Relaxed structures: Nb3Ru on amorphous Al2O3

The learned potential PET-MAD made the oxide and the electrode by melting and quenching. DFT then relaxed the atoms toward forces of 0.1 eV/Å.

A periodic stack of oxide and electrode (Al58Nb54O87Ru18), relaxed in r2SCAN:
217
Lattice="10.5 0 0 0 10.5 0 0 0 26.7551" pbc="T T T"
O 10.207 10.326 0.014
O 7.725 8.512 0.239
Al 10.084 3.499 0.499
O 2.087 6.059 0.576
O 7.123 5.777 0.793
Al 0.439 6.506 0.759
O 1.366 3.328 1.188
O 4.468 1.82 1.275
O 4.282 4.717 1.275
O 9.292 2.067 1.368
O 6.726 3.292 1.471
O 10.058 5.087 1.474
O 2.72 9.746 1.469
Al 5.133 0.028 1.571
O 6.918 0.332 1.561
Al 10.147 0.497 1.685
Al 7.625 1.871 1.945
Al 7.484 9.118 1.905
Al 2.978 5.673 2.015
O 0.499 7.813 2.022
O 5.7 8.756 2.05
Al 5.044 3.29 2.069
O 1.066 1.148 2.436
Al 7.216 5.991 2.543
Al 2.047 8.498 2.514
O 9.18 9.729 2.507
O 3.302 7.307 2.738
O 8.021 7.56 2.785
Al 1.482 2.96 2.939
Al 2.693 0.512 2.966
Al 9.817 4.829 3.243
O 4.484 0.202 3.288
Al 4.941 7.769 3.3
Al 9.665 8.008 3.288
O 8.086 4.673 3.364
O 2.27 4.832 3.42
O 5.69 6.172 3.405
O 7.592 1.892 3.685
O 2.828 2.147 3.741
O 5.496 3.545 3.755
O 1.851 9.639 3.865
O 0.067 3.404 3.972
O 10.144 6.327 3.988
Al 7.247 3.533 4.475
Al 5.079 4.971 4.806
O 5.105 8.668 4.817
Al 5.169 10.437 4.938
O 10.135 8.494 4.969
O 9.924 0.799 5.086
Al 0.6 9.945 5.137
Al 8.155 1.081 5.171
Al 2.549 5.323 5.197
O 4.004 6.371 5.332
Al 3.135 2.354 5.479
O 3.685 4.001 5.596
O 6.746 0.227 5.743
Al 10.317 2.553 5.664
O 6.599 4.744 5.652
Al 10.311 6.811 5.689
O 8.432 2.811 5.755
O 3.954 0.827 5.925
O 1.522 2.414 6.144
O 1.32 6.021 6.207
Al 4.781 7.673 6.27
O 8.95 6.294 6.622
O 1.522 9.945 6.578
Al 7.285 5.633 7.045
O 6.256 7.142 7.012
O 3.887 8.772 7.249
Al 3.16 10.432 7.347
Nb 8.495 2.712 8.015
Nb 7.161 0.289 8.188
Nb 1.008 2.381 8.265
Nb 0.639 9.848 8.444
Nb 1.65 6.036 8.574
Nb 9.504 6.689 8.663
Nb 5.524 2.804 8.883
Nb 6.81 7.523 9.073
Ru 4.75 5.78 9.279
Nb 3.547 8.433 9.33
Ru 7.421 4.662 9.373
Ru 8.999 8.984 9.379
Nb 10.19 4.264 9.711
Ru 9.72 1.142 9.765
Ru 5.462 0.009 9.913
Nb 2.362 0.658 9.896
Nb 2.855 4.126 9.899
Ru 1.03 8.017 10.196
Nb 7.207 2.143 10.736
Nb 4.321 2.049 11.175
Nb 7.617 9.655 11.239
Nb 5.433 7.874 11.348
Nb 5.851 4.964 11.365
Ru 3.183 6.595 11.419
Nb 0.946 2.589 11.497
Nb 8.59 6.871 11.518
Ru 3.124 9.576 11.704
Nb 0.113 10.078 11.655
Nb 0.785 5.68 11.751
Nb 8.827 4.097 12.213
Nb 3.191 4.184 12.655
Nb 8.685 1.336 12.888
Nb 5.648 0.026 12.963
Nb 2.797 1.429 13.241
Nb 1.261 8.112 13.183
Ru 6.934 7.695 13.424
Nb 6.011 2.895 13.489
Ru 4.133 8.048 13.602
Ru 7.51 5.244 14.044
Nb 8.8 9.114 14.041
Nb 0.678 3.583 14.221
Nb 5.082 5.88 14.3
Nb 9.781 6.164 14.284
Nb 0.189 0.562 14.523
Ru 2.231 5.911 14.473
Nb 2.923 9.905 14.819
Ru 8.848 3.062 15.01
Ru 7.434 0.938 15.245
Nb 3.486 3.657 15.365
Nb 5.752 9.038 15.587
Nb 4.965 1.255 15.691
Ru 0.185 7.802 15.963
Nb 6.504 3.946 16.105
Nb 3.153 7.728 16.093
Ru 2.267 1.579 16.169
Nb 7.491 7.205 16.405
Nb 9.221 4.968 16.849
Nb 8.882 10.173 16.76
Nb 0.025 2.307 17.028
Nb 1.34 5.386 17.051
Nb 4.36 5.614 17.108
Nb 1.075 9.804 17.259
Ru 5.628 2.213 17.879
Nb 3.813 10.14 17.954
Nb 6.603 10.2 18.024
Nb 8.148 2.417 18.093
Nb 9.482 7.563 18.178
Nb 3.231 2.727 18.259
Nb 5.346 7.723 18.437
Nb 6.908 5.153 18.567
Nb 2.02 7.657 18.672
Ru 1.428 1.092 18.881
Al 10.274 4.952 19.432
Al 3.323 5.351 19.567
O 3.775 8.53 19.665
O 3.111 3.657 20.127
O 8.385 2.352 20.177
O 9.265 8.293 20.32
O 6.849 10.193 20.285
Al 4.945 0.177 20.41
O 6.617 4.644 20.403
O 6.261 7.444 20.449
O 0.253 3.647 20.619
Al 7.57 8.579 20.638
O 1.659 7.643 20.713
O 0.746 1.275 21.023
Al 7.289 1.275 20.996
Al 5.752 5.925 21.133
O 9.969 5.861 21.138
Al 1.878 3.168 21.232
O 3.98 5.962 21.233
Al 9.747 2.168 21.311
Al 0.02 7.512 21.291
Al 3.233 8.385 21.42
O 5.613 1.563 21.591
O 4.66 9.641 21.893
O 8.674 0.769 22.06
O 2.172 9.598 22.197
Al 1.585 0.671 22.418
O 2.72 2.021 22.354
O 1.824 4.621 22.424
Al 0.037 4.735 22.374
O 7.673 8.592 22.463
Al 4.405 2.264 22.742
O 10.038 3.065 22.856
Al 3.277 5.511 22.897
O 6.242 6.019 22.858
O 4.639 3.965 23.035
O 3.047 7.469 23.075
O 0.21 7.703 23.133
Al 8.432 10.027 23.299
Al 6.731 7.56 23.528
Al 5.262 10.135 23.503
Al 1.617 8.752 23.649
O 7.485 3.308 23.76
Al 6.167 4.48 23.761
O 0.813 0.101 23.923
O 6.9 0.198 23.916
O 9.796 5.278 23.962
O 4.539 1.164 24.168
O 5.346 8.465 24.165
Al 9.543 7.003 24.426
Al 9.327 3.487 24.456
Al 7.354 1.736 24.634
O 9.142 9.055 24.562
O 3.473 5.746 24.684
O 9.067 1.511 24.835
Al 3.908 7.513 24.82
O 7.691 6.926 24.862
O 2.587 8.754 25.244
Al 0.209 0.967 25.359
O 5.909 4.732 25.494
O 0.443 2.903 25.659
O 3.635 3.249 25.912
O 6.406 2.228 25.983
O 1.988 0.99 26.139
Al 4.716 1.722 26.05
O 8.724 3.925 26.149
O 10.158 7.311 26.141
Al 4.247 5.085 26.155
O 4.925 6.983 26.272
Al 9.277 8.902 26.263
Al 2.065 2.732 26.437
Al 6.718 7.081 26.415
Al 2.889 10.012 26.474
O 4.6 10.432 26.529
Al 7.056 4.069 26.672

A periodic stack of oxide and electrode (Al58Nb54O87Ru18), relaxed in r2SCAN:
217
Lattice="10.5 0 0 0 10.5 0 0 0 27.6584" pbc="T T T"
Al 8.559 8.746 0.005
Al 2.642 5.986 0.292
O 6.013 3.463 0.363
O 8.77 4.734 0.401
Al 0.227 0.64 0.565
O 3.323 4.268 0.648
O 6.073 5.938 0.561
O 3.844 1.413 0.681
Al 5.61 1.775 0.661
Al 2.647 2.699 0.935
O 1.554 9.961 0.919
Al 3.377 10.167 0.884
O 0.905 6.101 1.113
Al 5.503 7.591 1.143
Al 7.132 4.665 1.219
Al 0.934 8.008 1.156
O 9.588 8.182 1.417
O 3.844 6.863 1.493
Al 9.901 5.376 1.641
O 4.763 9.43 1.736
O 10.115 1.236 2.123
O 6.021 1.275 2.313
O 8.562 6.097 2.631
O 6.454 7.737 2.62
O 2.184 2.555 2.655
O 7.968 9.781 2.657
O 0.052 4.216 2.781
Al 8.31 7.935 2.849
O 1.734 8.065 2.803
Al 6.156 9.976 2.789
O 7.114 3.991 2.877
Al 0.423 2.537 3.054
Al 3.13 6.913 3.108
Al 9.114 0.443 3.462
O 2.534 5.318 3.509
Al 6.385 2.502 3.558
Al 3.009 3.632 3.879
O 7.829 1.588 4.129
O 4.682 2.934 4.22
Al 7.898 5.102 4.152
Al 0.766 5.196 4.344
Al 0.959 8.577 4.317
Al 6.049 7.571 4.374
O 4.176 7.431 4.476
O 5.877 9.494 4.486
O 10.097 9.719 4.455
O 10.301 1.851 4.553
O 7.972 7.761 4.607
O 9.541 5.076 4.91
O 6.356 5.847 4.903
O 1.591 3.716 5.044
O 0.88 6.925 5.016
O 2.169 9.273 5.377
Al 8.645 2.202 5.632
O 7.585 3.731 5.659
O 2.871 1.708 5.917
Al 3.394 8.08 5.949
Al 0.969 2.299 5.999
Al 4.499 2.431 6.007
Al 5.908 9.997 6.195
Al 8.19 7.664 6.346
O 5.738 1.246 6.404
Al 9.954 10.053 6.371
O 8.604 0.66 6.517
Al 9.281 4.666 6.645
Al 6.403 4.925 6.551
Al 2.647 0.058 6.654
O 9.898 2.985 6.739
O 4.847 4.011 6.697
O 9.819 8.288 6.711
O 4.267 9.438 6.695
O 0.833 0.63 6.765
O 8.001 5.98 6.882
Al 0.753 7.105 6.904
O 6.921 8.726 6.915
O 2.54 7.116 7.106
O 0.118 5.538 7.359
Nb 8.987 1.113 8.707
Nb 5.918 1.386 8.68
Nb 4.637 3.932 8.832
Ru 7.53 5.683 8.982
Nb 4.117 9.692 9.044
Nb 1.297 10.439 8.959
Nb 6.895 9.129 9.113
Nb 2.316 7.48 9.226
Nb 0.16 5.778 9.421
Nb 9.792 8.799 9.392
Ru 2.611 4.761 10.036
Nb 5.372 6.257 10.021
Nb 2.695 1.989 10.24
Nb 7.221 3.352 10.172
Ru 10.318 2.495 10.358
Nb 8.197 7.233 10.96
Nb 7.948 0.437 11.064
Ru 9.139 4.738 11.223
Ru 3.037 9.594 11.236
Nb 5.159 1.059 11.261
Nb 0.434 0.271 11.431
Nb 0.488 7.277 11.737
Nb 5.782 8.682 11.698
Nb 4.523 4.009 11.894
Nb 3.284 6.891 11.852
Nb 1.25 4.178 12.066
Ru 6.474 5.773 12.299
Ru 6.932 2.976 12.66
Ru 2.469 1.544 12.785
Nb 9.386 2.188 12.858
Nb 9.138 9.174 12.971
Nb 1.817 9.055 13.384
Nb 9.173 5.486 13.552
Nb 4.59 9.741 13.798
Nb 7.231 0.411 13.993
Nb 7.11 7.723 13.983
Nb 4.789 2.054 14.103
Nb 4.512 6.914 14.225
Ru 0.643 3.207 14.413
Ru 0.198 0.187 14.488
Nb 3.115 4.059 14.475
Nb 1.582 6.142 14.553
Nb 5.928 4.469 14.878
Ru 8.283 3.557 15.054
Nb 10.1 7.822 15.298
Nb 2.272 1.315 15.54
Nb 2.562 8.804 15.857
Ru 4.75 0.316 16.117
Nb 9.66 1.746 16.175
Nb 7.567 6.204 16.241
Nb 10.223 4.962 16.329
Ru 5.524 8.356 16.366
Nb 7.911 9.431 16.423
Nb 6.721 2.004 16.451
Nb 4.084 6.107 16.681
Ru 2.098 4.137 16.993
Nb 4.301 2.963 17.173
Nb 1.424 7.01 17.536
Nb 0.213 9.857 17.454
Ru 2.533 0.404 17.919
Nb 8.642 4.034 18.183
Ru 5.965 4.658 18.237
Nb 9.283 7.185 18.185
Ru 8.528 1.121 18.291
Nb 5.47 0.106 18.481
Nb 0.833 2.426 18.472
Nb 3.545 8.681 18.512
Nb 6.287 7.224 18.578
Ru 0.35 5.143 19.031
Nb 3.335 5.296 19.181
Nb 7.814 9.454 19.303
Nb 6.657 2.401 19.441
Al 10.169 0.422 20.214
O 0.332 2.096 20.565
O 3.435 8.631 20.617
O 6.583 7.665 20.72
O 1.83 5.002 20.8
Al 5.224 8.916 20.782
Al 5.97 4.744 20.924
O 4.283 5.163 21.124
O 8.677 10.146 21.057
O 0.499 9.663 21.187
O 6.058 2.985 21.334
Al 0.326 6.109 21.323
Al 2.012 8.945 21.529
O 9.373 7.182 21.711
Al 7.599 7.069 22.042
Al 0.331 2.991 22.104
Al 3.03 4.47 22.14
O 1.512 7.35 22.142
Al 9.483 8.968 22.111
O 5.262 9.209 22.507
O 2.054 2.995 22.591
O 10.463 4.771 22.643
O 6.859 5.521 22.571
O 6.839 0.835 22.707
Al 5.653 2.208 22.918
O 2.418 9.92 23.003
O 9.751 2.07 23.116
O 7.84 8.473 23.092
O 4.365 3.558 23.357
Al 6.761 9.775 23.547
Al 8.171 1.624 23.593
O 4.308 1.081 23.666
O 2.888 5.502 23.654
Al 2.122 7.032 23.742
O 10.2 9.39 23.687
Al 4.114 9.732 23.71
Al 3.052 2.293 23.893
O 7.018 2.953 23.933
Al 1.089 10.4 24.087
Al 6.952 4.668 24.193
Al 10.23 5.217 24.321
O 0.54 6.794 24.605
O 3.237 8.151 24.573
O 1.544 1.453 24.714
O 8.026 0.315 24.83
Al 3.918 4.718 24.872
O 5.58 9.549 24.894
O 8.543 5.05 24.976
Al 10.261 8.336 25.127
O 5.652 4.795 25.441
O 2.984 3.282 25.473
O 1.141 9.43 25.635
O 0.266 4.135 25.7
Al 1.355 2.746 25.903
Al 2.627 8.623 26.148
O 9.113 7.932 26.287
Al 8.092 0.923 26.446
Al 9.094 4.098 26.419
O 3.647 5.769 26.437
O 8.737 2.467 26.533
Al 5.677 9.671 26.597
O 3.912 9.552 26.944
O 6.401 0.733 27.126
Al 5.023 4.842 27.222
O 2.005 7.635 27.41
O 9.215 10.45 27.483
O 1.214 2.108 27.598
O 6.683 8.589 27.647

A periodic stack of oxide and electrode (Al58Nb54O87Ru18), relaxed in r2SCAN:
217
Lattice="10.5 0 0 0 10.5 0 0 0 27.5921" pbc="T T T"
O 6.148 10.222 0.123
O 7.033 3.993 0.188
O 10.346 7.231 0.204
Al 5.332 3.994 0.382
Al 6.009 8.523 0.424
O 0.541 1.531 0.628
Al 5.919 1.197 0.919
Al 0.762 3.301 0.852
Al 2.588 5.265 0.899
O 7.729 8.067 0.856
O 0.746 9.411 1.188
O 4.487 8.376 1.296
Al 8.047 3.483 1.49
O 2.41 3.561 1.561
O 7.54 1.714 1.675
O 9.805 3.797 1.75
Al 0.494 7.68 1.944
Al 0.959 0.452 2.039
O 1.883 6.485 1.957
O 5.013 4.026 2.176
O 4.843 1.359 2.325
Al 3.651 2.779 2.573
O 6.241 6.887 2.61
O 9.451 6.803 2.654
Al 7.862 7.659 2.687
O 2.44 0.948 2.797
O 7.729 4.584 2.835
Al 8.243 0.615 2.899
Al 4.688 7.759 2.899
O 10.02 0.583 3.034
Al 6.062 5.165 3.094
O 7.663 9.436 3.188
Al 9.571 5.051 3.285
Al 3.946 0.275 3.399
O 3.885 6.417 3.676
O 0.881 4.938 3.764
Al 2.033 6.413 3.831
O 1.041 7.977 3.754
O 4.526 9.177 4.017
O 3.195 3.262 4.229
O 8.127 1.282 4.522
Al 10.071 0.827 4.844
Al 1.515 3.603 4.787
O 5.961 5.34 4.816
O 7.728 7.428 4.794
O 4.417 0.977 4.949
O 0.112 2.517 5.01
Al 7.754 9.16 5.009
O 9.019 4.892 5.072
Al 0.424 8.731 5.252
O 9.385 9.651 5.345
O 1.161 10.391 5.304
Al 7.531 5.804 5.524
Al 4.316 5.953 5.589
O 2.516 6.303 5.587
Al 4.156 2.647 5.727
Al 4.816 9.907 5.735
Al 7.228 1.51 6.029
O 6.6 10.147 5.983
Al 9.777 3.726 6.271
O 5.856 2.511 6.447
O 1.084 4.324 6.367
O 2.65 2.078 6.51
O 4.277 4.358 6.467
O 0.325 7.514 6.513
Al 2.014 0.412 6.768
O 8.568 2.43 6.777
O 4.926 7.165 6.795
O 3.486 9.839 6.879
Al 1.427 6.065 6.965
O 7.222 5.142 7.128
Al 5.747 4.054 7.525
Nb 1.687 2.887 8.139
Nb 10.228 7.82 8.52
Nb 9.24 2.291 8.74
Nb 4.781 7.229 8.748
Ru 0.512 0.49 8.908
Nb 3.077 9.312 8.885
Nb 8.428 10.106 8.862
Ru 0.037 4.597 8.975
Nb 8.155 5.355 8.97
Nb 1.739 6.646 9.715
Nb 3.214 4.482 9.773
Ru 5.737 5.099 9.916
Nb 4.299 2.178 10.042
Nb 7.016 2.83 10.441
Nb 7.934 8.29 10.47
Nb 5.645 9.866 10.514
Nb 0.483 9.307 10.788
Nb 1.102 2.124 10.873
Ru 2.935 0.249 10.959
Ru 9.979 6.641 11.168
Ru 3.239 7.95 11.201
Nb 9.561 3.871 11.275
Nb 8.733 0.753 11.441
Nb 7.705 5.674 11.838
Nb 5.595 7.234 11.93
Ru 3.058 2.842 12.216
Nb 1.676 5.05 12.22
Nb 5.166 4.255 12.397
Nb 5.714 1.561 12.733
Ru 6.825 9.715 12.918
Nb 4.021 9.517 13.02
Nb 1.298 7.798 13.073
Ru 7.805 3.268 13.241
Nb 8.89 8.384 13.217
Nb 0.804 10.467 13.202
Nb 0.173 2.598 13.535
Nb 3.742 6.406 13.673
Nb 9.871 5.423 13.875
Ru 3.142 1.21 14.141
Nb 8.279 0.949 14.486
Nb 7.006 5.81 14.582
Ru 5.609 8.027 14.739
Nb 2.846 3.625 14.832
Ru 5.464 0.249 15.148
Nb 5.663 3.2 15.249
Nb 2.817 8.991 15.448
Nb 1.67 6.102 15.566
Nb 0.077 8.845 15.635
Nb 8.695 3.415 15.735
Nb 0.731 1.16 15.772
Nb 7.751 9.117 15.861
Nb 4.504 6.269 16.296
Ru 0.797 3.678 16.377
Nb 9.448 6.321 16.415
Nb 3.657 1.48 16.864
Ru 6.997 7.117 17.078
Nb 6.859 1.372 17.154
Nb 4.824 9.22 17.157
Ru 9.335 0.34 17.62
Nb 6.679 4.473 17.571
Nb 3.515 4.327 17.711
Nb 2.182 7.407 17.754
Nb 1.481 10.192 17.825
Nb 9.449 8.316 18.2
Nb 9.215 2.732 18.515
Ru 5.272 2.73 18.604
Nb 1.382 2.235 18.655
Nb 0.804 4.975 18.74
Ru 8.863 5.438 18.729
Nb 5.002 6.949 18.95
Nb 6.774 9.561 18.868
Ru 7.4 7.505 19.703
Al 7.579 3.876 20.427
O 8.913 2.635 20.579
O 1.621 4.948 20.741
Al 2.566 6.518 20.749
O 1.249 7.685 20.725
O 5.747 10.095 20.692
O 4.13 7.491 20.768
O 6.144 2.732 20.882
O 1.114 2.091 21.191
Al 9.111 6.333 21.294
Al 6.492 1.014 21.421
Al 4.475 9.096 21.438
O 2.9 10.042 21.399
Al 9.824 1.538 21.632
Al 1.32 9.165 21.555
O 10.43 10.26 21.563
O 8.394 7.973 21.687
O 3.419 2.687 21.792
Al 1.882 3.635 21.806
O 7.859 5.076 21.784
O 8.113 0.581 21.934
Al 2.527 1.157 21.974
Al 8.911 9.531 22.251
Al 5.054 3.127 22.378
O 5.145 4.952 22.453
O 2.734 6.38 22.64
O 5.41 1.153 22.799
O 10.093 6.29 22.846
O 4.69 8.503 23.139
Al 6.852 4.964 23.22
O 9.921 2.313 23.345
Al 4.462 6.449 23.276
O 1.216 8.649 23.284
O 6.85 3.156 23.359
Al 1.208 6.89 23.367
O 1.792 0.794 23.557
O 1.766 3.728 23.609
O 6.284 6.452 24.021
O 9.342 9.744 23.997
Al 8.424 2.832 24.113
O 4.628 3.119 24.277
Al 5.835 1.8 24.399
Al 0.645 9.992 24.375
Al 1.081 2.191 24.451
O 8.494 4.589 24.507
Al 9.465 6.023 24.512
Al 4.975 9.468 24.641
Al 3.196 3.981 24.729
O 3.784 5.702 24.909
O 7.574 1.459 25.018
O 0.652 6.293 25.036
O 6.763 9.201 24.972
O 4.737 0.627 25.248
Al 6.885 7.44 25.298
Al 8.217 10.3 25.279
O 0.228 1.037 25.509
O 8.592 7.181 25.649
O 2.483 2.659 25.75
O 3.967 8.485 25.698
O 1.07 9.191 25.939
Al 3.627 1.429 26.431
Al 4.142 6.688 26.387
Al 0.944 6.399 26.746
O 5.864 7.216 26.715
Al 2.631 8.957 26.754
O 9.129 9.841 26.763
Al 0.419 0.077 27.029
O 2.508 7.136 27.092
O 2.706 0.158 27.191
Al 8.979 8.123 27.218
O 1.169 4.773 27.414
O 4.869 2.318 27.458
O 4.126 5.224 27.551

A periodic stack of oxide and electrode (Al58Nb54O87Ru18), relaxed in r2SCAN:
217
Lattice="10.5 0 0 0 10.5 0 0 0 27.8444" pbc="T T T"
O 7.809 10.324 0.21
O 4.654 3.384 0.468
O 5.598 8.156 0.498
O 4.902 0.493 0.612
Al 3.773 1.894 0.656
Al 9.295 5.955 0.659
Al 2.106 6.271 0.709
Al 4.102 9.205 0.856
Al 9.64 10.202 0.903
O 9.916 1.466 1.008
Al 6.285 3.91 0.998
O 8.669 4.218 0.951
O 1.034 10.035 1.038
Al 6.589 0.665 1.139
O 8.149 7.063 1.17
O 7.069 2.355 1.342
O 0.421 5.823 1.295
O 2.901 7.739 1.385
Al 1.222 1.301 1.583
O 5.804 5.481 1.848
Al 6.59 7.19 1.78
Al 9.03 2.713 1.956
O 2.954 1.962 2.226
O 2.576 5.223 2.297
O 9.259 9.634 2.505
O 0.382 3.085 2.607
O 3.898 9.627 2.618
Al 0.873 4.815 2.748
Al 4.248 5.429 2.806
O 6.621 10.471 2.779
Al 3.007 8.153 3.07
O 0.878 0.669 3.338
O 6.894 7.959 3.409
O 4.328 7.038 3.508
O 8.449 2.459 3.576
Al 0.156 9.565 3.614
Al 3.673 2.61 3.725
Al 7.92 9.511 3.698
Al 5.082 10.305 3.732
O 4.57 4.15 3.959
O 1.511 8.437 3.967
O 5.064 1.541 4.059
Al 0.668 2.163 4.25
O 0.073 5.16 4.22
Al 6.954 1.914 4.337
O 2.2 3.052 4.637
Al 5.6 7.612 4.614
O 9.358 8.986 4.776
O 7.691 0.413 5.03
O 5.102 9.197 5.046
O 2.438 6.275 5.364
O 6.031 6.171 5.505
O 6.605 3.15 5.551
Al 5.354 4.447 5.697
Al 2.359 4.578 5.74
Al 1.545 7.708 5.666
O 0.179 1.268 5.756
Al 10.142 5.37 5.877
Al 8.982 0.829 6.177
O 10.457 7.093 6.273
Al 9.252 8.37 6.442
O 3.845 4.21 6.546
O 8.528 5.018 6.474
O 1.582 9.225 6.638
O 0.851 4.309 6.659
Al 7.164 6.127 6.935
Al 7.579 3.531 7.046
Al 1.106 0.423 7.236
O 8.589 2.137 7.248
O 7.769 7.742 7.151
O 9.425 9.957 7.186
O 6.226 4.701 7.429
O 1.963 1.926 7.865
Al 1.034 3.448 8.209
Ru 4.121 4.738 8.637
Nb 1.549 8.442 8.735
Ru 3.737 7.444 9.009
Nb 4.015 10.033 8.989
Nb 9.671 10.053 9.268
Nb 8.925 2.234 9.418
Nb 3.527 2.422 9.442
Ru 6.295 3.715 9.41
Nb 7.704 7.955 9.399
Nb 6.121 1.209 9.885
Ru 10.104 6.968 9.856
Nb 1.501 0.657 10.051
Nb 2.334 5.439 10.07
Ru 0.09 3.825 10.378
Nb 8.113 5.006 10.517
Ru 5.598 9.01 10.68
Nb 5.429 6.371 10.838
Ru 8.052 10.206 11.125
Nb 2.77 8.516 11.215
Nb 4.765 3.76 11.594
Nb 0.017 8.862 11.575
Nb 4.227 0.899 11.92
Nb 7.3 2.51 11.863
Nb 9.935 1.344 11.998
Nb 1.843 3.149 12.121
Nb 0.17 6.013 12.111
Nb 7.815 7.743 12.181
Ru 2.874 6.009 12.548
Nb 4.625 8.313 13.006
Ru 9.72 3.941 13.097
Nb 1.854 0.219 13.181
Nb 6.658 10.463 13.193
Nb 7.482 5.066 13.303
Nb 4.784 5.35 13.895
Nb 1.489 7.957 13.915
Nb 9.367 9.989 14.19
Nb 3.22 2.571 14.347
Ru 8.298 2.066 14.482
Nb 5.861 2.515 14.456
Nb 9.413 6.859 14.503
Nb 0.414 2.195 14.697
Nb 1.496 5.093 14.693
Nb 6.761 8.08 14.786
Nb 4.34 10.167 15.008
Nb 3.776 7.243 15.585
Ru 6.547 5.663 15.781
Ru 1.182 9.542 15.812
Nb 9.336 4.342 15.932
Nb 7.057 0.314 16.258
Nb 4.005 4.154 16.363
Ru 9.076 8.888 16.459
Nb 2.024 1.181 16.82
Ru 1.032 3.598 16.936
Nb 0.528 7.3 16.945
Nb 9.509 1.185 16.996
Nb 4.678 1.452 17.03
Nb 7.032 3.307 16.991
Ru 5.898 8.365 17.203
Ru 2.598 5.981 17.449
Nb 8.264 6.407 17.574
Nb 3.327 9.049 17.635
Nb 5.199 5.998 18.006
Nb 8.914 3.68 18.742
Nb 8.081 9.127 18.674
Nb 0.554 9.624 18.748
Ru 5.551 10.493 18.806
Nb 3.051 3.439 18.894
Al 0.738 5.173 18.907
Nb 5.617 2.886 19.186
Nb 0.593 2.033 19.328
Nb 7.915 1.038 19.381
Nb 3.063 0.778 19.547
O 8.726 5.718 19.561
Ru 6.683 5.148 19.703
Al 9.835 7.148 20.16
O 0.662 5.898 20.578
O 0.5 8.659 20.594
O 3.028 4.203 20.959
O 8.559 7.987 21.287
O 8.627 0.803 21.428
O 0.477 2.428 21.353
Al 4.763 5.004 21.4
O 2.702 1.089 21.528
O 6.47 6.076 21.607
Al 1.947 5.599 21.792
Al 2.192 2.828 21.867
Al 9.333 2.351 22.016
Al 8.89 9.651 21.989
O 8.415 3.802 22.114
O 3.635 6.278 22.138
Al 1.226 8.764 22.171
Al 7.117 7.532 22.486
O 2.868 9.277 22.616
Al 7.199 4.828 22.702
O 5.587 4.027 22.846
O 1.298 7.078 22.807
Al 3.423 0.584 23.05
O 1.587 4.234 22.968
O 5.453 8.183 23.025
O 10.421 9.66 23.022
Al 3.747 7.764 23.099
O 7.632 9.247 23.196
O 5.164 0.61 23.291
O 3.388 2.535 23.334
O 9.569 2.075 23.785
O 7.66 6.27 23.777
Al 6.04 9.691 23.805
Al 5.187 2.647 23.978
Al 0.747 6.36 24.322
Al 2.639 3.848 24.461
O 9.981 5.157 24.514
O 6.694 2.131 24.747
Al 10.258 3.434 24.74
O 3.224 7.974 24.84
Al 10.194 9.513 24.775
O 3.092 0.499 24.895
O 10.107 7.706 24.892
Al 8.3 1.639 24.985
O 2.199 5.556 24.967
Al 8.725 6.554 25.212
O 1.347 2.792 25.257
O 4.243 3.647 25.352
O 8.719 10.406 25.382
O 5.476 9.303 25.548
Al 3.697 9.51 25.591
O 0.915 10.192 25.879
Al 1.851 1.236 25.979
O 9.041 2.921 26.04
Al 3.035 6.619 26.097
O 7.586 7.818 26.1
O 4.902 6.401 26.155
Al 5.882 7.782 26.536
Al 8.303 9.289 26.742
Al 4.692 4.596 26.809
O 9.004 5.679 26.761
Al 8.256 4.112 27.017
O 6.54 4.398 27.132
O 1.617 7.314 27.051
O 3.135 9.415 27.224
O 3.158 5.366 27.45
Al 1.237 9.05 27.378
O 9.855 8.942 27.46
O 2.232 1.637 27.668
